Relaxed crystal structures

CsBaCl3 (I4/mcm), relaxed in r2SCAN+rVV10:
{"group": "I4/mcm", "cell": {"a": 8.048, "c": 12.057}, "sites": [["Cs", "4b", 0, 0.5, 0.25], ["Ba", "4c", 0, 0, 0], ["Cl", "4a", 0, 0, 0.25], ["Cl", "8h", 0.1645, 0.6645, 0]]}

CsBaCl3 (P4/mbm), relaxed in r2SCAN+rVV10:
{"group": "P4/mbm", "cell": {"a": 8.047, "c": 6.034}, "sites": [["Cs", "2c", 0, 0.5, 0.5], ["Ba", "2a", 0, 0, 0], ["Cl", "2b", 0, 0, 0.5], ["Cl", "4g", 0.1646, 0.6646, 0]]}

RbCaCl3 (P4/mmm), relaxed in r2SCAN+rVV10:
{"group": "P4/mmm", "cell": {"a": 4.026, "c": 8.71}, "sites": [["Ca", "1a", 0, 0, 0], ["Rb", "1d", 0.5, 0.5, 0.5], ["Cl", "1c", 0.5, 0.5, 0], ["Cl", "2g", 0, 0, 0.2981]]}

CsSrBr3 (P4/mbm), relaxed in r2SCAN+rVV10:
{"group": "P4/mbm", "cell": {"a": 8.137, "c": 6.034}, "sites": [["Cs", "2c", 0, 0.5, 0.5], ["Sr", "2a", 0, 0, 0], ["Br", "2b", 0, 0, 0.5], ["Br", "4g", 0.1809, 0.6809, 0]]}
